Relaxed structures: P-3m1 PtTe2(0001) on Fm-3m Co2FeAl(111)

1 cell of PtTe2(0001) on 1 of Co2FeAl(111), with [1-210] along [10-1]; the film is strained by −1.3% and −1.3% in the plane and +2.3% along its normal. The learned potential PET-MAD placed the film on the substrate, for up to three pairs of terminations. DFT then relaxed up to 6 Å on each side of the interface, with the rest of the substrate held and the rest of the film rigid, and the same atoms of each slab alone.

The interface (4 Al, 8 Co, 4 Fe, 3 Pt and 6 Te atoms), relaxed in r2SCAN+rVV10:
25
Lattice="3.9907 0 0 -1.9953 3.456 0 0 0 40.96" pbc="T T F"
Co 0 0 6.815
Al 1.995 1.152 7.63
Co 0 2.304 8.444
Fe 0 0 9.259
Co 1.995 1.152 10.074
Al 0 2.304 10.888
Co 0 0 11.703
Fe 1.995 1.152 12.518
Co 0 2.304 13.332
Al 0 0 14.143
Co 1.996 1.152 14.973
Fe 0 2.304 15.765
Co 3.989 0.001 16.63
Al 1.995 1.152 17.388
Co 0.002 2.303 18.26
Fe -1.994 3.455 19.011
Te 1.991 1.153 20.414
Pt 1.994 3.455 21.967
Te 0.001 2.302 23.325
Te 1.98 1.159 25.905
Pt 3.975 0.007 27.297
Te -0.016 2.311 28.689
Te 1.982 1.154 31.388
Pt 3.978 0.002 32.772
Te -0.013 2.306 34.184

The strained slab of P-3m1 PtTe2(0001) alone (3 Pt and 6 Te atoms), relaxed in r2SCAN+rVV10:
9
Lattice="3.9907 0 0 -1.9953 3.456 0 0 0 26.88" pbc="T T F"
Te 1.998 1.139 6.568
Pt 1.999 3.442 7.979
Te 0.005 2.29 9.344
Te 1.997 1.144 12.051
Pt 1.996 3.448 13.442
Te 0.001 2.296 14.834
Te 1.998 1.139 17.533
Pt 1.999 3.443 18.918
Te 0.003 2.291 20.329

The interface (4 Al, 8 Co, 4 Fe, 3 Pt and 6 Te atoms), relaxed in r2SCAN+rVV10:
25
Lattice="3.9907 0 0 -1.9953 3.456 0 0 0 40.32" pbc="T T F"
Al 1.995 1.152 6.556
Co 0 2.304 7.37
Fe 0 0 8.185
Co 1.995 1.152 8.999
Al 0 2.304 9.814
Co 0 0 10.629
Fe 1.995 1.152 11.443
Co 0 2.304 12.258
Al 0 0 13.072
Co 1.996 1.152 13.893
Fe 0.001 2.304 14.704
Co 0.001 0 15.525
Al 1.996 1.152 16.327
Co 0.001 2.304 17.195
Fe 0.002 0 17.918
Co 1.997 1.151 18.777
Te 0.003 2.306 19.885
Pt 1.996 1.168 21.563
Te -0.003 0.018 22.892
Te 0.005 2.317 25.474
Pt 2.001 1.165 26.866
Te 0.005 0.013 28.258
Te 0.007 2.312 30.957
Pt 2.003 1.161 32.342
Te 0.007 0.008 33.753

The interface (4 Al, 8 Co, 4 Fe, 3 Pt and 6 Te atoms), relaxed in r2SCAN+rVV10:
25
Lattice="3.9907 0 0 -1.9953 3.456 0 0 0 43.2" pbc="T T F"
Co 1.995 1.152 7.303
Fe 0 2.304 8.118
Co 0 0 8.932
Al 1.995 1.152 9.747
Co 0 2.304 10.562
Fe 0 0 11.376
Co 1.995 1.152 12.191
Al 0 2.304 13.005
Co 0 0 13.82
Fe 1.995 1.152 14.642
Co -0.001 2.305 15.457
Al 3.99 0.001 16.245
Co 1.995 1.153 17.065
Fe -0.001 2.305 17.962
Co 3.988 0.002 18.63
Al 1.995 1.152 19.459
Te 1.99 1.162 22.15
Pt -0.008 2.316 23.543
Te 3.983 0.012 24.94
Te 2.001 1.156 27.59
Pt 0.006 2.308 28.981
Te 0.006 0.004 30.373
Te 1.998 1.152 33.072
Pt 0.003 2.303 34.457
Te -1.993 3.456 35.868
